Relaxed surfaces of Nb3Bi2 (R-3m)

Miller indices refer to the conventional cell with roughly a = 6.0 Å, c = 21.2 Å. A slab's termination, or an adsorbate's site, needn't be the most stable one. Unless it was free, the lattice is the bulk crystal's, which may come from another functional.

A (0001) slab (16 Bi and 24 Nb atoms), relaxed in r2SCAN:
40
Lattice="5.9397 0 0 0 10.2878 0 0 0 29.4983" pbc="T T F"
Bi 0 1.062 7.422
Bi 2.97 2.714 7.483
Bi 2.97 9.517 9.447
Bi 0 4.499 9.483
Nb 2.97 4.484 9.934
Nb 0 9.638 9.882
Nb 1.458 1.871 9.957
Nb 4.482 1.871 9.957
Nb 1.472 7.019 10.177
Nb 4.468 7.019 10.177
Nb 1.467 9.48 12.232
Nb 4.472 9.48 12.232
Nb 0 1.717 12.3
Nb 1.501 4.305 12.256
Nb 4.439 4.305 12.256
Nb 2.97 6.844 12.364
Bi 2.97 1.741 12.608
Bi 0 6.876 12.842
Bi 0 3.431 14.734
Bi 2.97 8.649 14.72
Bi 2.97 5.068 14.778
Bi 0 10.286 14.764
Bi 0 6.841 16.657
Bi 2.97 1.688 16.891
Nb 2.97 6.873 17.134
Nb 0 1.712 17.198
Nb 1.501 9.412 17.242
Nb 4.439 9.412 17.242
Nb 1.467 4.237 17.267
Nb 4.472 4.237 17.267
Nb 1.472 6.698 19.321
Nb 4.468 6.698 19.321
Nb 1.458 1.558 19.542
Nb 4.482 1.558 19.542
Nb 0 4.079 19.616
Nb 2.97 9.234 19.564
Bi 0 9.218 20.016
Bi 2.97 4.2 20.051
Bi 2.97 0.716 22.016
Bi 0 2.367 22.076
